Relaxed structures from a DFT study of an O vacancy near the interface of amorphous Al2O3 on amorphous InGa3Zn2O8

They can include metastable forms and reference structures, such as a clean host or a free molecule. Learned potentials proposed many of the starting structures, and made any amorphous part.

A reaction's end (Al52Ga30H2In10O157Zn20, charge +2), relaxed in r2SCAN:
271
Lattice="11 0 0 0 11 0 0 0 25.3497" pbc="T T T"
Ga 8.328 3.943 0.243
O 7.878 9.428 0.192
O 0.259 9.908 0.29
In 2.49 3.926 0.439
O 5.494 7.282 0.544
Zn 3.522 0.679 0.715
Zn 7.597 0.399 0.751
Ga 9.58 9.107 0.95
Ga 5.508 5.29 0.97
Ga 3.449 7.417 0.977
O 3.663 5.525 1.068
O 8.913 5.522 1.098
O 1.536 7.735 1.137
O 5.761 3.266 1.245
In 10.986 6.204 1.272
O 8.973 2.863 1.61
O 2.974 2.317 1.679
Zn 10.919 2.868 1.725
O 3.273 10.072 1.716
O 0.335 0.984 1.79
Zn 1.413 9.724 1.922
O 8.973 10.58 2.127
O 6.275 0.398 2.189
O 0.791 4.468 2.316
O 9.857 7.81 2.332
Ga 6.027 2.135 2.643
Zn 8.266 6.425 2.749
O 5.977 5.608 2.772
O 3.929 7.819 2.777
O 7.219 8.055 2.959
Ga 10.26 0.384 3.208
Zn 8.714 3.691 3.302
Ga 5.614 7.371 3.415
Ga 3.832 9.856 3.448
Ga 2.824 2.035 3.471
In 7.278 10.049 3.478
O 0.364 9.837 3.612
O 0.926 6.724 3.818
O 7.28 2.496 3.94
O 4.638 2.579 3.872
Zn 4.79 4.625 3.914
Ga 10.69 8.077 3.978
O 2.86 0.349 4.107
Ga 1.266 4.817 4.079
O 9.997 1.916 4.274
O 8.694 5.286 4.287
Zn 2.763 7.147 4.303
O 5.413 9.708 4.368
O 1.751 2.963 4.589
O 3.102 5.24 4.656
O 8.699 10.718 4.891
O 2.944 8.914 5.033
Zn 1.606 10.364 5.138
Ga 8.3 1.557 5.214
O 5.19 7.229 5.216
Ga 5.48 2.476 5.575
O 5.902 4.288 5.61
O 10.018 8.013 5.651
O 0.513 4.723 5.82
Zn 10.693 2.93 5.891
Ga 4.596 8.852 6.003
O 6.632 1.131 6.061
In 7.808 5.024 6.213
Zn 4.792 5.853 6.443
O 8.734 2.897 6.501
In 2.428 3.878 6.548
Zn 10.749 6.344 6.617
O 4.046 2.459 6.745
In 9.136 9.612 6.693
O 0.549 10.315 6.69
O 4.528 10.46 6.986
O 7.103 9.188 7.196
O 0.953 2.47 7.447
Ga 6.308 10.828 7.38
O 9.189 5.756 7.497
O 1.331 7.082 7.479
O 6.319 6.008 7.668
Zn 1.515 0.597 7.781
O 3.613 5.11 7.756
O 4.218 8.062 7.806
Ga 0.852 8.771 7.784
O 8.876 0.29 8.057
Ga 4.454 1.948 8.458
In 8.057 2.239 8.493
O 10.115 8.912 8.51
O 6.143 1.197 8.677
Zn 2.889 6.725 8.707
Ga 3.867 9.811 8.687
In 6.201 7.84 8.776
O 3.164 0.764 8.913
O 2.03 9.577 8.89
Ga 5.49 4.848 8.988
O 7.156 4.011 9.146
Ga 0.388 2.75 9.229
Zn 8.8 5.141 9.265
O 9.667 3.234 9.533
O 5.514 9.732 9.607
O 0.27 0.885 9.717
O 4.527 3.32 9.671
O 1.647 3.971 9.814
Ga 9.624 10.912 9.755
Ga 9.516 7.924 9.945
O 4.887 6.324 9.977
O 7.793 7.335 10
Zn 1.923 0.067 10.382
O 10.084 6.244 10.379
Zn 6.334 0.247 10.55
O 8.239 0.987 10.55
O 2.134 6.957 10.617
Ga 3.109 3.37 10.829
O 9.832 9.484 11.013
In 0.786 5.427 11.155
O 3.027 9.822 11.307
O 2.482 1.782 11.542
In 9.153 2.567 11.658
Zn 7.885 6.298 11.746
Ga 4.479 6.38 11.776
Ga 2.232 8.312 11.897
O 5.365 1.039 12.042
O 0.017 3.512 11.967
O 3.559 4.695 12.053
O 8.269 4.453 12.185
Zn 3.719 0.193 12.491
O 6.122 6.861 12.457
Ga 1.109 1.571 12.813
O 10.33 1.086 12.856
Ga 9.893 9.097 12.855
O 3.533 7.491 12.981
O 8.551 7.818 12.985
O 0.681 8.329 13.014
O 0.66 5.63 13.284
Ga 6.226 1.849 13.406
O 2.023 0.082 13.494
O 8.068 2.104 13.642
Ga 6.791 8.217 13.563
O 6.025 3.656 13.711
Al 0.072 4.044 13.668
Zn 4.162 4.158 13.767
O 6.594 10.014 13.771
Al 7.852 4.08 13.86
O 1.306 2.861 14.093
Al 0.766 7.042 14.276
O 9.758 10.007 14.454
Ga 9.479 0.919 14.597
O 9.595 4.016 14.634
O 7.542 5.593 14.834
Al 3.802 7.505 14.808
O 4.268 5.714 15.036
O 5.564 1.347 15.119
O 5.817 7.63 15.132
O 3.443 9.296 15.135
Al 2.096 10.479 15.115
O 2.152 6.781 15.285
O 10.401 7.245 15.342
Al 6.505 10.816 15.302
O 3.368 3.423 15.511
Al 5.931 5.828 15.669
Al 8.837 6.472 15.742
Al 1.523 2.494 15.84
O 8.092 0.349 15.917
O 10.605 1.87 15.944
Al 2.643 5.122 15.904
Al 10.026 8.953 15.936
O 2.422 0.963 16.021
O 0.779 9.643 16.009
Al 4.898 2.719 16.142
O 8.332 8.195 16.085
O 0.965 4.239 16.213
Al 9.882 3.534 16.412
O 5.885 4.16 16.508
O 5.809 9.814 16.559
Al 6.697 8.249 16.794
Al 4.145 9.361 16.785
O 8.154 2.846 16.976
O 9.063 5.157 16.964
O 4.154 7.662 17.098
O 6.764 6.419 17.242
Al 7.399 4.408 17.392
Al 8.002 1.177 17.476
O 4.532 1.956 17.668
O 2.781 5.281 17.657
Al 1.301 9.555 17.71
O 2.96 10.242 17.669
Al 2.955 1.072 17.863
O 1.67 2.411 17.854
O 10.275 8.971 17.948
O 10.423 3.439 18.226
Al 1.29 4.323 18.2
Al 3.004 6.944 18.196
O 1.542 7.933 18.282
O 6.679 0.515 18.448
O 9.414 0.842 18.478
Al 0.031 1.795 18.52
O 7.061 8.598 18.549
O 0.237 5.708 18.557
O 0.704 10.974 18.676
Al 10.867 7.379 18.94
Al 9.585 5.034 18.955
Al 7.383 6.846 18.978
O 7.601 4.762 19.117
O 9.119 6.832 19.116
Al 10.001 10.305 19.057
Al 5.3 1.485 19.251
O 3.572 0.867 19.648
O 4.713 9.304 19.606
Al 6.395 9.923 19.601
O 3.577 6.758 19.843
H 8.112 10.835 19.951
O 1.939 4.24 20.053
O 6.089 6.447 20.144
O 6.088 2.867 20.165
O 0.553 1.833 20.251
H 8.265 10.194 20.33
Al 6.252 4.672 20.521
Al 0.941 0.102 20.565
Al 4.964 7.784 20.6
O 2.068 9.733 20.611
O 5.905 0.402 20.7
O 9.893 4.689 20.683
O 0.269 7.46 20.677
Al 3.751 10.361 20.695
Al 3.025 5.433 20.844
O 10.338 10.271 20.781
Al 1.349 3.035 21.212
O 6.599 8.853 21.171
O 4.454 4.511 21.4
Al 6.728 1.795 21.489
Al 0.147 5.797 21.553
Al 1.764 8.135 21.551
O 3.713 8.385 21.83
O 8.356 2.383 21.968
O 1.919 6.267 21.953
Al 8.959 4.229 22.143
O 7.256 4.851 22.055
O 2.689 2.4 22.245
O 0.953 0.354 22.327
O 0.503 3.986 22.407
O 3.91 10.959 22.48
Al 4.173 3.278 22.638
Al 7.346 9.406 22.628
Al 10.568 10.158 22.651
O 5.605 2.204 22.843
O 9.851 5.99 22.794
O 9.082 9.057 22.837
O 7.239 0.204 22.923
O 0.814 8.798 23.037
Al 2.449 0.796 23.055
O 5.133 6.583 23.11
Al 5.425 0.212 23.412
Al 6.613 5.809 23.406
Al 4.318 8.056 23.433
Al 8.571 1.536 23.54
Al 9.359 7.442 23.585
O 5.774 9.257 23.789
O 9.303 3.673 23.941
O 9.972 0.513 23.959
O 7.614 7.206 23.957
Al 0.076 3.963 24.088
O 4.104 3.499 24.389
O 3.024 8.194 24.607
O 2.104 0.543 24.717
O 6.639 4.678 24.821
Al 1.13 8.433 24.789
O 7.511 2.018 24.905
Al 5.694 2.63 24.872
O 5.116 0.898 24.989
O 0.94 5.185 24.996
O 10.335 7.705 25.022
O 0.56 2.607 25.107
Al 6.671 8.262 25.095
Al 0.406 0.766 25.277

A reaction's end (Al52Ga30H2In10O157Zn20, charge +2), relaxed in HSE06:
271
Lattice="11 0 0 0 11 0 0 0 25.3497" pbc="T T T"
Ga 8.342 3.981 0.231
O 7.887 9.427 0.203
O 0.272 9.921 0.27
In 2.513 3.935 0.405
O 5.502 7.289 0.476
Zn 7.582 0.39 0.723
Zn 3.545 0.705 0.695
Ga 5.519 5.303 0.946
Ga 3.474 7.422 0.928
Ga 9.594 9.118 0.942
O 3.678 5.535 1.016
O 8.925 5.554 1.085
O 1.56 7.744 1.101
O 5.789 3.276 1.23
In 10.996 6.222 1.25
O 8.989 2.911 1.598
O 2.98 2.348 1.667
Zn 10.933 2.903 1.673
O 3.28 10.119 1.728
O 0.343 1.016 1.751
Zn 1.431 9.723 1.893
O 8.988 10.588 2.126
O 6.294 0.41 2.185
O 0.772 4.505 2.315
O 9.882 7.827 2.323
Ga 6.046 2.147 2.631
O 5.97 5.628 2.741
Zn 8.283 6.441 2.743
O 3.954 7.837 2.72
O 7.228 8.066 2.95
Ga 10.286 0.413 3.161
Zn 8.71 3.688 3.305
Ga 5.621 7.389 3.389
Ga 3.848 9.898 3.445
Ga 2.838 2.055 3.458
In 7.292 10.053 3.458
O 0.374 9.863 3.591
O 0.933 6.754 3.822
O 7.289 2.485 3.937
O 4.655 2.589 3.853
Zn 4.802 4.638 3.9
Ga 10.703 8.106 3.971
O 2.875 0.38 4.116
Ga 1.275 4.843 4.066
Zn 2.785 7.162 4.228
O 9.996 1.887 4.281
O 8.663 5.288 4.285
O 5.429 9.71 4.348
O 1.77 2.99 4.569
O 3.108 5.26 4.625
O 8.643 10.702 4.924
O 2.963 8.924 4.986
Zn 1.616 10.357 5.12
Ga 8.294 1.543 5.215
O 5.184 7.229 5.183
Ga 5.466 2.484 5.567
O 5.894 4.29 5.6
O 10.025 8.042 5.641
O 0.516 4.731 5.798
Zn 10.67 2.953 5.89
Ga 4.598 8.845 5.973
O 6.62 1.157 6.078
In 7.788 5.013 6.2
Zn 4.778 5.867 6.433
O 8.725 2.885 6.497
In 2.418 3.872 6.521
Zn 10.739 6.351 6.6
O 4.037 2.46 6.737
In 9.105 9.595 6.698
O 0.597 10.309 6.703
O 4.527 10.442 6.969
O 7.089 9.186 7.221
O 0.939 2.497 7.447
Ga 6.297 10.828 7.359
O 9.171 5.742 7.465
O 1.286 7.088 7.52
O 3.585 5.1 7.727
O 6.295 6.001 7.665
Zn 1.492 0.629 7.772
O 4.213 8.046 7.767
Ga 0.842 8.785 7.812
O 8.858 0.283 8.054
Ga 4.435 1.927 8.444
In 8.036 2.22 8.486
O 10.095 8.926 8.521
O 6.119 1.169 8.682
Zn 2.862 6.709 8.7
Ga 3.859 9.785 8.652
In 6.171 7.824 8.774
O 3.144 0.74 8.883
O 2.047 9.514 8.94
Ga 5.458 4.832 8.969
O 7.124 3.989 9.1
Ga 0.361 2.741 9.229
Zn 8.783 5.122 9.229
O 9.64 3.212 9.529
O 5.469 9.697 9.618
O 0.259 0.867 9.691
O 4.482 3.303 9.65
Ga 9.61 10.897 9.748
O 1.607 3.95 9.846
Ga 9.482 7.913 9.939
O 4.844 6.299 9.961
O 7.768 7.306 9.982
Zn 1.927 0.046 10.37
O 10.059 6.236 10.368
Zn 6.303 0.229 10.55
O 8.231 0.971 10.551
O 2.127 6.907 10.661
Ga 3.078 3.342 10.83
O 9.786 9.463 11.02
In 0.738 5.412 11.168
O 2.962 9.804 11.373
O 2.453 1.754 11.555
In 9.138 2.543 11.66
Zn 7.839 6.26 11.736
Ga 4.416 6.349 11.758
Ga 2.193 8.28 11.921
O 10.973 3.515 11.975
O 5.353 0.99 12.079
O 3.556 4.649 12.055
O 8.22 4.405 12.177
O 6.07 6.846 12.417
Zn 3.697 0.151 12.532
O 10.321 1.085 12.873
Ga 1.104 1.538 12.852
Ga 9.851 9.055 12.859
O 3.497 7.457 12.996
O 8.502 7.785 12.982
O 0.635 8.297 13.029
O 0.628 5.615 13.3
Ga 6.206 1.807 13.441
Ga 6.738 8.187 13.519
O 2.01 0.074 13.562
O 8.047 2.069 13.654
O 5.996 3.615 13.728
Al 0.052 4.021 13.673
Zn 4.117 4.097 13.775
O 6.557 9.966 13.812
Al 7.834 4.028 13.853
O 1.298 2.856 14.1
Al 0.724 7.021 14.298
O 9.705 9.977 14.449
Ga 9.461 0.897 14.604
O 9.574 4.003 14.631
O 7.513 5.544 14.82
Al 3.752 7.47 14.811
O 4.207 5.666 15.043
O 5.542 1.292 15.147
O 5.755 7.543 15.077
O 3.385 9.252 15.186
Al 2.05 10.454 15.178
O 2.112 6.756 15.305
Al 6.494 10.768 15.344
O 10.349 7.247 15.352
O 3.335 3.385 15.532
Al 5.886 5.71 15.61
Al 8.802 6.436 15.726
O 8.084 0.305 15.942
O 10.591 1.858 15.915
Al 1.5 2.471 15.857
Al 2.608 5.093 15.921
Al 9.961 8.953 15.951
O 2.393 0.943 16.066
O 8.255 8.14 16.112
O 0.701 9.651 16.052
Al 4.845 2.647 16.164
O 0.941 4.219 16.223
Al 9.876 3.505 16.404
O 5.862 4.075 16.48
O 5.769 9.734 16.559
Al 6.536 8.112 16.67
Al 4.09 9.348 16.834
O 8.158 2.811 16.939
O 9.03 5.13 16.948
O 4.176 7.649 17.14
O 6.677 6.33 17.197
Al 7.38 4.336 17.343
Al 7.998 1.159 17.493
O 4.477 1.936 17.704
O 2.747 5.286 17.668
O 2.89 10.217 17.703
Al 1.19 9.579 17.769
Al 2.91 1.047 17.916
O 1.643 2.406 17.881
O 10.184 9.008 18.017
O 10.412 3.439 18.225
Al 1.265 4.316 18.21
Al 2.965 6.952 18.204
O 1.487 7.932 18.267
O 6.631 0.515 18.399
H 8.028 8.638 18.354
O 9.401 0.908 18.503
O 7.077 8.473 18.471
Al 0.007 1.784 18.566
O 0.211 5.711 18.558
O 0.648 10.993 18.724
Al 9.584 5.01 18.932
Al 7.33 6.613 18.921
Al 10.815 7.386 18.931
O 7.56 4.725 19.073
O 9.056 6.805 19.05
Al 9.761 10.334 19.211
Al 5.293 1.446 19.263
O 4.828 9.32 19.587
O 3.592 0.807 19.683
Al 6.535 9.993 19.675
H 8.239 10.017 19.725
O 3.569 6.793 19.846
O 1.932 4.264 20.059
O 6.055 6.407 20.11
O 6.064 2.867 20.165
O 0.557 1.854 20.284
Al 6.188 4.648 20.55
Al 0.915 0.104 20.572
Al 5.014 7.798 20.61
O 2.033 9.708 20.583
O 6.013 0.423 20.716
O 9.857 4.71 20.672
O 0.209 7.462 20.666
Al 3.739 10.266 20.696
Al 3.015 5.464 20.837
O 10.319 10.344 20.872
Al 1.364 3.051 21.221
O 6.62 8.811 21.174
O 4.435 4.522 21.402
Al 6.775 1.828 21.474
Al 0.128 5.803 21.532
Al 1.709 8.146 21.526
O 3.737 8.467 21.785
O 1.903 6.31 21.925
O 8.377 2.424 21.978
O 7.235 4.862 22.044
Al 8.949 4.261 22.149
O 1.002 0.346 22.336
O 2.7 2.419 22.251
O 0.51 4.027 22.388
O 3.947 10.976 22.459
Al 4.19 3.274 22.63
Al 7.391 9.443 22.581
Al 10.578 10.188 22.673
O 5.634 2.219 22.827
O 9.844 6 22.783
O 7.282 0.225 22.932
O 9.097 9.072 22.872
Al 2.489 0.802 23.041
O 5.156 6.654 23.003
O 0.809 8.799 23.029
Al 5.462 0.243 23.38
Al 6.604 5.842 23.387
Al 4.343 8.119 23.392
Al 8.586 1.549 23.532
Al 9.368 7.453 23.584
O 5.806 9.289 23.763
O 9.317 3.712 23.941
O 9.996 0.544 23.956
O 7.628 7.204 23.952
Al 0.088 3.989 24.069
O 4.129 3.505 24.375
O 3.047 8.215 24.57
O 2.132 0.564 24.704
O 6.638 4.702 24.799
Al 1.142 8.444 24.769
O 7.535 2.035 24.896
Al 5.724 2.644 24.858
O 5.146 0.913 24.965
O 0.958 5.189 24.993
O 10.351 7.714 25.017
O 0.587 2.629 25.072
Al 6.688 8.279 25.056
Al 0.433 0.787 25.249

A reaction's end (Al52Ga30H2In10O157Zn20, charge +2), relaxed in HSE06:
271
Lattice="11 0 0 0 11 0 0 0 25.3497" pbc="T T T"
Ga 8.286 3.984 0.219
O 7.86 9.448 0.184
O 5.427 7.282 0.342
O 0.239 9.924 0.276
In 2.478 3.926 0.393
Zn 7.547 0.408 0.713
Zn 3.522 0.706 0.696
Ga 5.485 5.317 0.916
Ga 3.412 7.409 0.933
Ga 9.56 9.127 0.94
O 3.641 5.529 1.005
O 8.864 5.565 1.058
O 1.508 7.744 1.109
O 5.785 3.306 1.21
In 10.942 6.221 1.244
O 8.957 2.927 1.591
O 2.963 2.352 1.663
Zn 10.898 2.903 1.679
O 3.247 10.122 1.729
O 0.312 1.018 1.76
Zn 1.397 9.731 1.896
O 8.957 10.6 2.115
O 6.268 0.435 2.184
O 0.719 4.513 2.317
O 9.839 7.832 2.319
Ga 6.029 2.176 2.619
O 5.938 5.668 2.709
Zn 8.222 6.449 2.722
O 3.923 7.832 2.706
O 7.176 8.092 2.874
Ga 10.248 0.416 3.172
Zn 8.694 3.709 3.3
Ga 5.589 7.424 3.404
Ga 3.82 9.903 3.444
In 7.267 10.067 3.445
Ga 2.823 2.066 3.456
O 0.344 9.868 3.593
O 4.636 2.615 3.838
O 0.897 6.763 3.826
O 7.268 2.512 3.929
Zn 4.785 4.672 3.889
Ga 10.664 8.11 3.966
O 2.867 0.391 4.12
Ga 1.242 4.848 4.06
Zn 2.748 7.167 4.225
O 9.97 1.905 4.278
O 8.627 5.314 4.27
O 5.409 9.667 4.322
O 1.747 2.995 4.563
O 3.077 5.268 4.595
O 8.633 10.717 4.898
O 2.943 8.927 4.981
Zn 1.596 10.366 5.115
Ga 8.266 1.558 5.205
O 5.17 7.218 5.196
Ga 5.45 2.501 5.551
O 5.876 4.309 5.587
O 9.981 8.052 5.633
O 0.479 4.733 5.787
Zn 10.644 2.954 5.901
O 6.585 1.145 6.032
Ga 4.571 8.833 5.982
In 7.772 5.025 6.193
O 8.69 2.894 6.496
In 2.389 3.878 6.511
Zn 4.757 5.857 6.461
Zn 10.717 6.364 6.588
O 4.027 2.479 6.726
In 9.094 9.62 6.691
O 0.57 10.326 6.691
O 4.509 10.44 6.954
O 7.08 9.201 7.21
Ga 6.276 10.839 7.345
O 0.929 2.498 7.444
O 9.155 5.745 7.459
O 1.257 7.115 7.497
O 3.511 5.127 7.707
O 6.283 5.986 7.683
Zn 1.491 0.627 7.779
O 4.203 8.049 7.782
Ga 0.821 8.807 7.806
O 8.872 0.303 8.04
Ga 4.436 1.955 8.433
In 8.052 2.229 8.504
O 10.08 8.955 8.529
O 6.124 1.196 8.654
Zn 2.819 6.711 8.695
Ga 3.854 9.8 8.653
In 6.171 7.835 8.779
O 3.155 0.76 8.881
O 2.035 9.555 8.911
Ga 5.518 4.843 9.033
Ga 0.381 2.746 9.236
O 7.163 3.997 9.163
Zn 8.815 5.127 9.235
O 9.663 3.221 9.533
O 4.493 3.332 9.637
O 5.479 9.723 9.594
O 0.273 0.873 9.688
Ga 9.628 10.896 9.733
O 1.621 3.961 9.853
O 4.876 6.309 9.988
O 7.768 7.332 9.988
Ga 9.483 7.933 9.954
Zn 1.942 0.063 10.377
O 10.061 6.25 10.368
Zn 6.319 0.242 10.536
O 8.247 0.978 10.534
O 2.099 6.921 10.635
Ga 3.098 3.362 10.836
O 9.814 9.479 11.024
In 0.736 5.414 11.175
O 2.985 9.797 11.347
O 2.472 1.767 11.547
In 9.156 2.539 11.672
Ga 4.476 6.348 11.788
Zn 7.879 6.278 11.755
Ga 2.216 8.273 11.913
O 0 3.499 11.983
O 5.369 1.009 12.057
O 3.594 4.655 12.064
O 8.27 4.421 12.19
Zn 3.726 0.146 12.511
O 6.116 6.845 12.456
Ga 1.125 1.55 12.849
O 10.344 1.082 12.883
Ga 9.887 9.07 12.865
O 3.524 7.454 12.987
O 8.537 7.808 12.978
O 0.665 8.292 13.03
O 0.624 5.606 13.297
Ga 6.226 1.821 13.421
O 2.042 0.08 13.537
O 8.067 2.065 13.637
Ga 6.782 8.194 13.563
O 6.033 3.627 13.714
Al 0.062 4.011 13.686
Zn 4.165 4.119 13.793
O 6.581 9.985 13.783
Al 7.857 4.045 13.861
O 1.31 2.849 14.117
Al 0.745 7.01 14.298
O 9.752 9.983 14.462
Ga 9.479 0.895 14.612
O 9.589 3.958 14.648
O 7.55 5.561 14.827
Al 3.785 7.466 14.814
O 5.56 1.316 15.127
O 4.26 5.681 15.052
O 5.808 7.585 15.123
O 3.423 9.252 15.146
Al 2.094 10.456 15.149
O 2.144 6.738 15.286
Al 6.501 10.785 15.312
O 10.378 7.219 15.361
O 3.372 3.392 15.541
Al 5.934 5.773 15.648
Al 8.808 6.452 15.777
O 8.084 0.322 15.927
Al 1.535 2.474 15.869
Al 2.65 5.098 15.939
Al 10.019 8.931 15.943
O 10.608 1.839 15.962
O 0.772 9.62 16.02
O 2.426 0.938 16.054
O 8.315 8.177 16.107
Al 4.889 2.666 16.172
O 0.986 4.215 16.241
Al 9.866 3.482 16.426
O 5.887 4.108 16.496
O 5.783 9.778 16.544
Al 6.647 8.2 16.769
Al 4.125 9.325 16.788
O 8.147 2.791 16.998
O 9.056 5.107 16.96
O 4.168 7.632 17.115
O 6.772 6.358 17.202
Al 7.395 4.354 17.379
Al 7.994 1.12 17.503
O 4.539 1.902 17.7
O 2.784 5.274 17.691
Al 1.271 9.526 17.733
O 2.944 10.201 17.681
Al 2.954 1.029 17.899
O 1.675 2.384 17.879
O 10.313 8.962 17.955
O 10.42 3.415 18.229
Al 1.286 4.304 18.207
Al 3.032 6.934 18.245
O 1.552 7.901 18.299
O 6.678 0.422 18.463
O 9.401 0.814 18.499
Al 0.019 1.767 18.521
O 6.963 8.517 18.522
O 0.225 5.684 18.561
O 0.688 10.965 18.695
Al 9.574 5.016 18.935
Al 7.347 6.775 18.937
Al 10.863 7.355 18.922
O 7.592 4.728 19.098
O 9.093 6.816 19.056
Al 9.973 10.285 19.1
Al 5.31 1.412 19.281
H 8.449 9.128 19.354
Al 6.361 9.872 19.616
O 3.599 0.781 19.678
O 4.709 9.229 19.697
O 3.583 6.75 19.903
H 8.674 9.401 20.044
O 1.927 4.239 20.066
O 6.085 6.397 20.118
O 6.082 2.834 20.165
O 0.546 1.843 20.254
Al 6.247 4.638 20.502
Al 0.91 0.122 20.579
O 1.98 9.715 20.598
O 5.997 0.371 20.725
O 9.867 4.709 20.674
O 0.217 7.461 20.671
Al 3.683 10.244 20.737
Al 4.999 7.698 20.76
O 10.288 10.369 20.831
Al 3.004 5.423 20.862
Al 1.329 3.04 21.215
O 6.676 8.844 21.161
O 4.441 4.502 21.412
Al 6.775 1.783 21.477
Al 0.117 5.802 21.535
Al 1.708 8.138 21.55
O 3.628 8.481 21.849
O 1.883 6.277 21.946
O 8.372 2.419 21.965
O 7.243 4.856 22.034
Al 8.947 4.251 22.135
O 2.67 2.41 22.245
O 0.96 0.364 22.34
O 0.473 3.997 22.395
O 3.909 10.984 22.477
Al 4.173 3.249 22.611
Al 7.371 9.473 22.602
Al 10.554 10.2 22.663
O 5.612 2.197 22.821
O 9.832 5.998 22.791
O 5.206 6.787 22.756
O 7.269 0.252 22.942
O 9.084 9.091 22.856
O 0.773 8.807 23.034
Al 2.451 0.808 23.053
Al 6.579 5.88 23.316
Al 5.436 0.268 23.374
Al 4.313 8.143 23.422
Al 8.588 1.602 23.545
Al 9.348 7.464 23.566
O 5.778 9.317 23.759
O 9.289 3.683 23.939
O 7.598 7.235 23.92
O 9.973 0.559 23.965
Al 0.057 3.985 24.073
O 4.097 3.499 24.357
O 3.002 8.194 24.581
O 2.099 0.561 24.713
O 6.577 4.744 24.746
Al 5.691 2.654 24.845
Al 1.097 8.446 24.773
O 7.502 2.067 24.895
O 5.125 0.921 24.972
O 0.919 5.191 24.994
O 10.309 7.721 25.014
Al 6.667 8.297 25.045
O 0.57 2.632 25.082
Al 0.402 0.789 25.259
